Relaxed crystal structures

Ag2GeTe2Se (Cmc21), relaxed in r2SCAN:
{"group": "Cmc2_1", "cell": {"a": 13.258, "b": 7.535, "c": 7.061}, "sites": [["Ag", "8b", 0.1525, 0.1657, 0], ["Ge", "4a", 0, 0.3504, 0.4912], ["Te", "8b", 0.1606, 0.1878, 0.3904], ["Se", "4a", 0, 0.3516, 0.852]]}
